Relaxed surfaces of Li2Mg2Al2Hg3S9 (P1)

Miller indices refer to the conventional cell with roughly a = 8.8 Å, b = 8.8 Å, c = 5.7 Å, alpha = 71.4°, beta = 90.1°, gamma = 107.4°. A slab's termination, or an adsorbate's site, needn't be the most stable one. Unless it was free, the lattice is the bulk crystal's, which may come from another functional.

A (-111) slab (6 Al, 9 Hg, 6 Li, 6 Mg and 27 S atoms), relaxed in r2SCAN+rVV10 with the first 18 atoms held:
54
Lattice="8.8116 0 0 4.3375 9.4937 0 0 0 27.9884" pbc="T T F"
Li 7.888 8.655 11.901
S 1.638 0.607 12.052
Hg 5.444 5.758 12.445
S 12.247 7.545 12.712
Hg 2.369 2.8 12.981
S 9.661 4.842 13.093
Al 8.811 0.038 13.458
S 7.274 1.692 13.516
Al 10.56 6.689 14.015
S 8.877 8.169 14.061
Li 7.998 3.776 14.569
S 6.257 5.385 14.742
Hg 5.27 0.979 14.861
S 3.422 2.558 15.26
Mg 7.03 7.536 15.517
S 5.231 9.208 15.5
Mg 4.411 4.592 16.039
S 11.326 6.191 16.087
S 7.683 7.708 7.185
Li 9.736 6.744 7.522
S 5.013 5.21 7.756
S 2.613 2.433 8.143
Hg 3.812 0.335 8.421
Hg 6.717 3.875 8.649
Al 6.052 7.154 8.617
S 4.545 8.758 8.557
Al 3.458 4.172 9.216
S 10.689 5.751 9.365
Li 1.074 1.219 9.679
S 8.16 2.845 10.133
Hg 11.658 8.123 10.181
S 5.257 0.02 10.465
S 6.994 6.681 10.644
Mg 8.884 5.114 10.841
S 4.356 3.699 11.253
Mg 6.188 2.021 11.375
Li 1.665 1.705 16.609
S 8.567 3.149 16.795
Hg 12.3 8.307 17.158
S 6.013 0.583 17.417
S 7.874 7.337 17.774
Hg 9.267 5.186 18.03
S 5.46 4.236 18.238
Al 6.995 2.514 18.31
S 2.65 1.23 18.752
Al 8.678 9.201 18.843
Li 6.185 6.375 19.162
Hg 3.325 3.637 19.313
S 4.383 7.875 19.502
Mg 0.545 0.72 19.825
S 7.703 2.263 20.33
S 10.394 5.005 20.26
Mg 11.012 7.321 20.341
S 9.27 8.759 20.862

A (-111) slab (12 Al, 18 Hg, 12 Li, 12 Mg and 54 S atoms), relaxed in r2SCAN+rVV10 with the first 42 atoms held:
108
Lattice="10.4377 0 0 3.1141 16.0295 0 0 0 28.5437" pbc="T T F"
Li 7.489 4.437 11.901
Li 3.827 12.452 11.901
S 8.009 6.777 12.052
S 4.347 14.792 12.052
Hg 3.838 5.456 12.445
Hg 10.614 13.471 12.445
S 8.29 0.011 12.712
S 4.629 8.025 12.712
Hg 10.308 7.023 12.981
Hg 6.646 15.038 12.981
S 4.757 1.24 13.093
S 11.532 9.255 13.093
Al 0.034 0.016 13.458
S 0.9 2.102 13.516
Al 6.81 8.031 13.458
S 7.676 10.117 13.516
Al 6.81 1.189 14.015
Al 3.149 9.204 14.015
S 7.457 3.335 14.061
S 3.796 11.35 14.061
Li 3.096 2.309 14.569
Li 9.872 10.324 14.569
S 3.837 4.561 14.742
S 10.613 12.576 14.742
Hg 9.857 3.628 14.861
Hg 6.195 11.643 14.861
S 10.525 5.965 15.26
S 6.863 13.98 15.26
Mg 6.114 4.753 15.517
S 6.887 7.083 15.5
Mg 12.89 12.767 15.517
S 3.225 15.098 15.5
Mg 2.348 5.91 16.039
Mg 9.124 13.925 16.039
S 6.676 0.286 16.087
S 3.014 8.3 16.087
Li 9.005 7.158 16.642
Li 5.343 15.172 16.642
S 2.75 1.483 16.793
S 9.526 9.498 16.793
Hg 9.016 0.162 17.186
Hg 5.355 8.176 17.186
S 6.463 4.105 7.252
S 2.753 12.015 7.325
Li 6.368 1.813 7.466
S 3.15 5.598 7.79
S 9.918 13.592 7.801
S 10.085 6.625 8.196
Hg 4.846 12.802 8.179
S 6.423 14.638 8.19
Hg 8.583 4.762 8.289
S 6.239 7.44 8.605
Hg 9.464 11.452 8.634
Al 12.129 13.421 8.636
S 12.986 15.461 8.555
Hg 2.639 3.497 8.667
Al 5.33 5.453 8.655
S 2.304 8.715 9.228
Al 1.598 6.631 9.258
Al 8.349 14.552 9.264
S 6.03 0.617 9.407
Li 8.354 7.551 9.682
Li 4.683 15.526 9.66
Hg 4.779 9.009 9.78
Hg 8.665 0.912 10.01
S 2.301 1.749 10.149
S 9.127 9.759 10.173
S 5.316 11.319 10.406
S 8.969 3.291 10.457
S 5.316 4.387 10.693
S 12.095 12.442 10.718
Mg 4.68 2.025 10.809
Mg 11.531 10.042 10.788
Mg 0.733 3.228 11.349
S 1.509 5.58 11.307
Mg 7.487 11.191 11.324
S 8.262 13.576 11.33
S 9.794 2.734 17.489
S 6.154 10.764 17.46
Hg 5.047 1.765 17.66
S 6.333 3.929 17.805
Hg 11.766 9.713 17.837
S 2.647 11.925 17.79
S 9.286 12.797 18.246
Al 1.53 2.703 18.257
S 2.458 4.789 18.285
Al 8.328 10.681 18.314
S 9.007 6.1 18.826
S 5.292 14.109 18.801
Al 8.352 3.937 18.905
Al 4.667 11.893 18.853
Li 4.722 5.151 19.002
Li 11.5 12.928 19.237
Hg 7.726 14.386 19.22
Hg 11.48 6.543 19.317
S 5.336 7.312 19.583
S 12.043 15.245 19.559
Mg 7.675 7.848 19.843
Mg 3.908 15.769 19.8
S 5.284 0.577 20.045
S 11.978 8.71 20.193
Mg 7.608 1.045 20.317
S 1.45 1.934 20.349
Mg 3.893 9.075 20.344
S 8.396 9.984 20.36
S 8.131 3.206 20.932
S 4.482 11.248 20.902
Li 3.604 1.758 21.014

A (110) slab (6 Al, 9 Hg, 6 Li, 6 Mg and 27 S atoms), relaxed in r2SCAN+rVV10 with the first 21 atoms held:
54
Lattice="5.6727 0 0 -2.8468 13.9305 0 0 0 28.6385" pbc="T T F"
Hg 0.066 7.659 11.44
S 1.521 9.718 11.39
S 1.556 5.73 12.179
Mg -0.043 3.876 12.342
S 1.267 1.822 12.654
Al 2.82 13.901 12.812
S -1.572 12.09 13.243
Mg 2.75 10.027 13.419
S -1.558 7.963 13.603
Al 2.852 6.121 13.979
S 4.093 4.266 14.191
Li 2.824 2.215 14.448
S 4.212 0.255 14.481
Li -0.005 12.319 15.105
S 1.418 10.432 15.362
Hg -0.073 8.491 15.657
S 1.594 6.377 15.884
Hg -0.129 4.28 16.283
S 1.504 2.44 16.409
Hg 0.048 0.381 16.459
S -1.308 12.382 17.198
S 1.468 13.231 7.183
S 1.239 9.086 7.425
Mg 0.304 11.283 7.694
S 1.298 5.422 8.023
Al 0.281 7.332 8.244
S 1.302 1.334 8.498
Mg 0.161 3.433 8.696
Al 2.816 13.458 8.844
S -1.624 11.551 9.146
Li 2.775 9.496 9.276
S -1.509 7.515 9.53
Li 2.81 5.571 9.931
S 4.214 3.731 10.4
Hg 2.766 1.651 10.483
S 1.626 13.621 10.892
Hg -0.144 11.578 11.172
Mg 2.662 10.611 17.417
Al 2.831 6.663 17.745
S -1.627 8.543 17.747
S 4.087 4.871 18.313
S 3.945 0.711 18.503
Mg 2.645 2.854 18.49
Al -0.021 12.706 19.034
S 1.261 6.913 19.397
S 1.321 10.962 19.434
Li -0.009 8.97 19.516
Hg 0.016 1.454 19.942
Li 0.172 4.862 19.974
S 1.54 3.102 20.63
Hg 2.863 7.86 20.804
S -1.165 13.305 20.897
Hg -1.465 11.055 21.4
S -1.075 8.81 22.005

A (-142) slab (12 Al, 18 Hg, 12 Li, 12 Mg and 54 S atoms), relaxed in r2SCAN+rVV10 with the first 36 atoms held:
108
Lattice="11.9299 0 0 4.0021 16.781 0 0 0 24.5317" pbc="T T F"
S 1.905 1.208 11.144
Hg 11.723 11.101 11.146
S 13.964 12.644 11.122
Hg 8.014 0.221 11.185
S 2.17 6.95 11.238
S 10.053 7.195 11.169
Li 3.977 0 11.277
Al 11.932 0.046 11.276
S 5.872 1.43 11.332
S 10.188 1.48 11.325
Al 4.003 5.663 11.336
Mg 12.004 5.709 11.288
Mg 4.084 11.254 11.265
Hg 8.124 5.575 11.369
S 5.848 7.029 11.428
Li 8.043 11.219 11.377
S 6.081 12.561 11.407
S 9.891 12.852 11.409
Hg 1.727 2.705 13.127
S 3.969 4.248 13.104
S 7.841 9.592 13.125
Mg 6.019 2.857 13.246
Hg 13.95 8.606 13.166
S 8.106 15.335 13.219
S 4.06 15.58 13.15
Al 5.939 8.43 13.257
Li 9.913 8.384 13.258
S 11.808 9.814 13.313
S 4.194 9.865 13.306
Al 9.939 14.047 13.317
Mg 6.011 14.094 13.269
Li 9.978 2.823 13.358
S 8.015 4.165 13.388
S 11.825 4.456 13.39
Hg 14.06 13.96 13.35
S 11.784 15.414 13.409
S 2.219 7.198 6.9
S 6.201 12.744 7.024
S 5.986 1.236 7.095
S 9.837 1.531 7.116
S 2.463 1.582 7.16
S 6.297 7.049 7.164
S 10.123 12.792 7.228
Hg 12.1 1.006 7.355
S 13.89 12.995 7.417
Li 12.085 16.749 7.384
S 9.979 7.053 7.464
Li 12.001 11.52 7.591
Mg 8.207 11.6 7.631
Mg 4.162 6.111 7.685
Hg 4.057 11.796 7.679
Al 4.135 0.321 7.788
Hg 12.752 5.665 7.946
Al 8.093 6.078 7.9
Hg 5.84 2.653 9.144
S 7.992 4.246 9.124
Li 2.033 8.367 9.093
S 11.933 9.636 9.128
Mg 9.979 2.733 9.171
Hg 6.085 8.784 9.223
Mg 10.092 14.033 9.222
Al 10.073 8.423 9.255
S 3.899 9.827 9.288
S 8.303 9.857 9.347
Hg 6.006 13.883 9.28
Al 13.992 14.087 9.339
S 12.136 15.352 9.312
S 8.087 15.505 9.257
Li 2.135 2.792 9.352
S 3.989 4.456 9.421
S 3.889 15.49 9.417
S 12.001 4.049 9.488
S 9.88 12.576 15.037
S 9.82 1.117 15.126
S 10.006 6.915 15.102
S 6.008 7.214 15.145
Hg 3.964 0.175 15.23
Al 7.864 0.027 15.267
S 1.849 1.434 15.328
S 6.128 1.472 15.322
Al 11.848 5.635 15.339
Mg 7.907 5.662 15.331
Hg 7.667 10.713 15.319
Mg 11.934 11.229 15.275
S 5.872 12.769 15.337
Li 15.915 16.773 15.339
S 1.816 6.966 15.365
S 13.963 12.511 15.359
Hg 4.227 5.454 15.506
Li 3.998 11.122 15.505
Hg 9.359 3.01 16.567
Hg 9.695 14.378 16.735
Hg 9.707 8.65 16.825
Al 13.823 8.733 16.756
Al 5.869 14.396 16.793
Mg 13.939 14.381 16.805
Mg 1.929 3.277 16.853
S 11.757 4.343 17.107
Li 5.985 3.111 17.21
Li 5.859 8.588 17.172
S 11.871 15.595 17.17
S 3.741 9.593 17.326
S 11.984 9.807 17.281
S 4.063 15.421 17.393
S 7.817 4.558 17.457
S 3.949 4.214 17.55
S 7.844 9.965 17.625
S 7.662 15.436 17.551

A (312) slab (12 Al, 18 Hg, 12 Li, 12 Mg and 54 S atoms), relaxed in r2SCAN+rVV10 with the first 36 atoms held:
108
Lattice="13.2039 0 0 6.1673 15.1079 0 0 0 24.7096" pbc="T T F"
S 5.906 1.367 11.137
S 13.42 4.581 11.16
S 7.427 8.128 11.247
Hg 6.321 14.971 11.246
Al 3.707 1.708 11.326
Li 7.356 3.266 11.33
Mg 11.037 5.048 11.35
Li 14.534 6.73 11.295
Hg 4.745 8.589 11.281
S 14.815 11.227 11.255
S 18.243 12.865 11.293
Mg 15.921 13.437 11.291
S 8.842 14.814 11.336
S 3.666 6.312 11.392
Al 8.618 10.05 11.365
Hg 12.389 11.885 11.377
S 10.869 9.603 11.46
S 9.789 2.949 11.585
S 13.753 8.076 13.125
S 8.064 11.289 13.149
S 3.292 2.827 13.243
Hg 8.001 6.571 13.235
S 15.275 14.836 13.235
Hg 6.426 0.19 13.269
S 6.719 4.466 13.281
Mg 4.398 5.037 13.279
S 10.523 6.415 13.324
Al 11.555 8.416 13.314
Li 15.204 9.975 13.319
Mg 5.681 11.757 13.338
Li 9.178 13.439 13.283
S 12.55 1.204 13.448
Al 10.298 1.651 13.353
Hg 14.07 3.486 13.365
S 11.514 13.021 13.381
S 4.433 9.657 13.573
S 3.878 6.199 6.851
S 5.325 12.923 7.025
S 6.312 1.542 7.065
S 9.545 3.05 7.136
S 7.407 7.787 7.093
S 11.133 9.832 7.19
S 8.808 14.56 7.204
Li 5.067 8.216 7.344
S 13.493 4.454 7.466
S 14.591 11.284 7.512
Li 11.126 4.803 7.565
Mg 6.513 14.897 7.577
Hg 3.986 1.428 7.747
Mg 14.873 6.393 7.65
Al 7.475 3.219 7.826
Hg 8.56 9.7 7.839
Al 12.454 11.386 7.933
Hg 16.549 13.642 7.994
Li 6.646 0.142 9.08
Hg 4.271 5.633 9.136
Hg 11.676 8.225 9.131
S 4.268 9.748 9.119
S 12.776 1.404 9.239
Mg 7.992 6.742 9.176
Li 5.669 11.714 9.191
S 11.74 13.062 9.156
Hg 10.162 1.963 9.284
Al 13.947 3.378 9.328
S 10.346 6.173 9.322
S 14.203 8.077 9.309
Al 15.269 10.093 9.303
Mg 9.34 13.473 9.299
S 6.804 4.601 9.375
S 3 2.968 9.546
S 15.105 14.791 9.458
S 8.11 11.383 9.611
S 9.754 2.947 15.117
S 3.681 6.557 15.087
S 8.414 14.944 15.059
S 11.108 9.52 15.221
Al 0.017 0.003 15.31
S 14.577 11.172 15.298
Mg 12.22 11.702 15.315
Hg 15.897 13.237 15.266
Mg 7.349 3.413 15.373
S 13.263 4.652 15.393
Li 10.915 5.148 15.428
Hg 14.007 7.194 15.43
S 7.205 7.938 15.395
Al 4.947 8.415 15.403
Hg 8.659 10.203 15.415
S 18.434 13.066 15.382
Li 3.675 1.716 15.532
S 6.092 1.315 15.551
Hg 3.995 4.801 16.733
Hg 8.78 13.218 16.673
Hg 10.295 1.211 16.813
Al 7.993 6.374 16.833
Al 12.926 14.722 16.772
Mg 14.078 3.07 16.948
Mg 15.334 9.628 17.006
S 12.754 1.033 17.248
Li 11.529 8.174 17.243
Li 5.856 11.401 17.15
S 11.583 13.105 17.214
S 6.675 4.719 17.304
S 10.045 6.33 17.327
S 4.494 9.47 17.27
S 14.987 14.508 17.53
S 3.115 2.802 17.622
S 13.868 7.928 17.72
S 8.18 11.162 17.66

A (1-10) slab (4 Al, 6 Hg, 4 Li, 4 Mg and 18 S atoms), relaxed in r2SCAN+rVV10 with the first 13 atoms held:
36
Lattice="5.6727 0 0 -2.7906 10.0577 0 0 0 27.569" pbc="T T F"
Al 0.062 9.239 11.642
S -1.197 7.354 12.016
Al 0.012 5.426 12.383
S 4.229 3.778 12.77
Hg 0.066 1.811 13.019
S 1.324 9.729 13.457
Hg 2.809 7.712 14.112
S 1.285 5.699 14.221
Li 2.842 3.933 14.725
S 1.521 1.99 15.071
Mg -0.041 10.042 15.506
S -1.373 8.127 16.031
Mg -0.025 6.138 16.251
S 1.072 0.238 7.113
S -1.622 6.435 7.744
Hg 2.732 1.621 7.917
Li -0.417 8.422 7.857
Mg -0.379 4.854 8.884
S 4.418 2.654 9.167
Mg -0.004 0.546 9.271
S 1.21 8.874 9.725
Hg 2.87 6.908 9.838
S 1.31 4.943 10.589
Li 2.834 3.035 11.01
S 1.545 0.932 11.117
S 4.033 4.366 16.683
Hg 0.01 2.55 17.031
S 4.207 0.355 17.453
Li 2.813 8.466 17.995
S 1.513 6.411 18.136
Al 2.848 4.643 18.634
Al 2.554 0.768 18.826
S 1.584 2.737 19.079
Hg -0.691 6.949 19.757
S -1.355 9.287 19.859
S 4.172 4.803 20.371

A (-312) slab (12 Al, 18 Hg, 12 Li, 12 Mg and 54 S atoms), relaxed in r2SCAN+rVV10 with the first 36 atoms held:
108
Lattice="13.1448 0 0 6.1494 15.127 0 0 0 24.6558" pbc="T T F"
S 8.456 5.486 11.149
S 1.264 1.898 11.241
Hg 8.54 10.141 11.165
Mg 7.277 3.337 11.288
S 15.914 8.906 11.308
S 6.009 10.366 11.323
Mg 12.101 11.715 11.299
S 13.218 13.93 11.267
Al 0.025 0.014 11.363
Li 3.685 1.586 11.387
S 4.887 3.637 11.431
Li 10.81 5.044 11.398
Al 4.96 8.385 11.369
Hg 15.718 13.265 11.375
S 10.916 0.475 11.51
Hg 14.298 6.947 11.507
S 11.822 7.219 11.512
S 9.775 12.253 11.45
S 6.785 13.904 13.144
Hg 13.864 3.432 13.159
S 12.738 10.317 13.235
S 8.093 2.198 13.302
S 11.333 3.658 13.318
Mg 4.28 5.007 13.294
S 5.397 7.222 13.261
Mg 5.605 11.755 13.282
Al 10.284 1.677 13.363
S 15.099 5.545 13.445
Hg 7.897 6.556 13.37
Al 11.498 8.432 13.358
Li 15.158 10.005 13.382
S 16.36 12.055 13.425
Li 9.139 13.463 13.393
Hg 6.477 0.238 13.502
S 4.001 0.511 13.506
S 9.244 8.894 13.505
S 4.794 3.817 6.846
S 10.626 0.144 7.084
S 6.001 10.707 7.058
S 9.489 12.302 7.081
S 1.182 1.949 7.192
S 12.263 7.201 7.269
S 15.547 8.523 7.301
Mg 3.484 1.902 7.435
Li 7.071 3.483 7.428
S 8.203 5.62 7.466
Li 13.027 0.076 7.56
Mg 8.233 10.313 7.607
S 13.292 13.88 7.564
Hg 4.891 8.746 7.798
Hg 10.628 5.462 7.916
Al 15.454 13.777 7.896
Al 14.287 6.84 7.972
Hg 11.502 11.554 8.006
Hg 10.22 1.692 8.987
Mg 13.793 3.156 9.141
Hg 4.583 4.295 9.146
S 16.295 12.152 9.122
S 9.04 8.636 9.191
Mg 15.156 9.994 9.212
Li 5.544 11.741 9.223
S 4.377 0.488 9.274
S 7.658 1.972 9.291
S 14.982 5.359 9.405
Al 7.819 6.711 9.35
Li 11.473 8.267 9.353
Hg 8.958 13.591 9.381
Al 12.72 15.125 9.365
S 11.461 3.734 9.506
S 12.784 10.261 9.508
S 6.483 13.907 9.528
S 5.561 7.072 9.59
S 12.124 7.172 15.123
S 4.969 3.587 15.167
Hg 12.212 11.887 15.186
S 10.732 0.567 15.261
Mg 10.9 5.05 15.271
S 6.416 10.603 15.291
Mg 15.813 13.486 15.334
Al 3.753 1.676 15.41
S 1.452 2.085 15.413
Al 8.617 10.145 15.369
S 9.669 12.126 15.375
S 13.454 13.974 15.448
Li 7.34 3.172 15.525
S 8.505 5.327 15.455
Li 14.489 6.691 15.505
S 15.554 8.835 15.469
Hg 6.105 14.707 15.455
Hg 4.913 8.584 15.628
Al 13.939 3.666 16.78
Hg 11.562 8.895 16.832
Al 15.041 10.487 16.802
Hg 4.272 5.241 16.864
Mg 7.787 7.015 16.936
Mg 8.957 13.87 16.957
Li 6.567 0.252 17.232
Li 5.593 11.902 17.204
S 4.207 0.624 17.28
Hg 9.897 2.483 17.279
S 11.827 3.987 17.308
S 9.067 9.032 17.269
S 16.357 12.111 17.29
S 15.019 5.365 17.537
S 5.534 7.206 17.645
S 12.99 10.688 17.606
S 6.715 13.907 17.648
S 7.642 2.25 17.687

A (10-1) slab (6 Al, 9 Hg, 6 Li, 6 Mg and 27 S atoms), relaxed in r2SCAN+rVV10 with the first 20 atoms held:
54
Lattice="8.7935 0 0 -0.8352 10.4619 0 0 0 26.8163" pbc="T T F"
S 0.827 0.915 11.034
Al 3.62 6.456 11.471
S 1.936 4.905 11.743
S 2.904 8.557 11.891
Li 4.641 10.277 11.942
Mg 6.293 3.707 12.346
S 4.65 1.955 12.568
S 5.336 5.917 12.826
Li 7.155 7.491 12.938
Hg 8.675 0.891 13.585
S 6.134 9.539 13.667
Al 1.057 4.779 13.862
S 8.113 3.349 13.952
Hg 1.839 8.682 14.167
S 0.171 6.771 14.383
Mg 3.66 1.945 14.745
S 1.875 0.38 15.043
S 2.639 4.126 15.345
Hg 4.685 5.71 15.259
Al 5.431 9.667 15.783
S 0.1 1.692 7.437
S 1.062 5.342 7.428
Al 1.542 3.26 7.78
Li 2.6 7.112 7.901
S 1.858 9.27 8.039
Mg 4.223 0.457 8.426
S 3.579 2.783 8.504
Li 5.346 4.324 8.815
S 4.356 6.388 9.339
Al 8.083 1.589 9.494
S 6.322 0.141 9.59
Hg 0.074 5.496 9.711
Hg 6.025 8.171 9.705
S 7.184 3.581 10.079
Mg 1.092 9.227 10.272
S 8.151 7.61 10.765
Hg 2.768 2.517 11.139
S 3.721 8.207 16.12
S 5.601 1.328 16.175
Li 7.278 3.161 16.465
Mg 8.223 6.642 16.731
S 7.293 9.013 16.989
S 6.177 5.267 17.163
Li 0.855 0.401 17.391
S 1.419 6.292 18.097
Al 2.599 8.153 18.246
Hg 4.245 1.351 18.259
S 8.255 2.112 18.286
Mg 3.889 5.344 18.38
Hg 5.908 8.251 18.72
S 1.763 10.068 18.872
Hg 1.448 2.964 19.029
S 3.708 3.337 19.675
S 4.09 7.375 19.849

A (001) slab (4 Al, 6 Hg, 4 Li, 4 Mg and 18 S atoms), relaxed in r2SCAN+rVV10 with the first 13 atoms held:
36
Lattice="8.7935 0 0 -2.6468 8.4358 0 0 0 24.433" pbc="T T F"
Al 3.581 5.817 10.25
S 8.075 1.637 10.486
Li 3.532 0.185 10.842
S 5.163 4.498 11.19
Li 1.018 3.089 11.409
S 2.694 7.264 11.715
Hg -1.585 5.904 11.926
Hg 7.009 0.581 12.507
S 2.511 1.573 12.515
S 0.192 4.608 13.041
Hg 4.217 3.174 13.371
Mg 1.835 6.228 13.745
S 6.271 7.565 13.839
S 0.834 0.606 7.057
Hg -0.332 2.581 7.197
S 7.053 4.385 7.646
Hg 5.591 0.012 8.416
S 4.655 6.815 8.491
S 4.119 1.701 8.844
Mg -0.008 5.48 8.86
Al 0.083 0.004 9.059
Mg 6.057 3.007 9.48
S 2.005 4.463 9.461
S -0.865 7.362 10.027
Al 1.736 0.729 14.417
S 6.177 1.946 14.372
Mg -0.743 3.349 14.922
S 3.627 5.103 14.911
S 0.982 8.049 15.29
Al 5.308 6.414 15.73
S 1.044 2.105 15.983
Li 5.832 0.449 16.201
Hg -0.394 6.46 16.311
Li 2.73 3.587 16.432
S 6.809 4.796 16.558
S 4.731 7.687 17.31
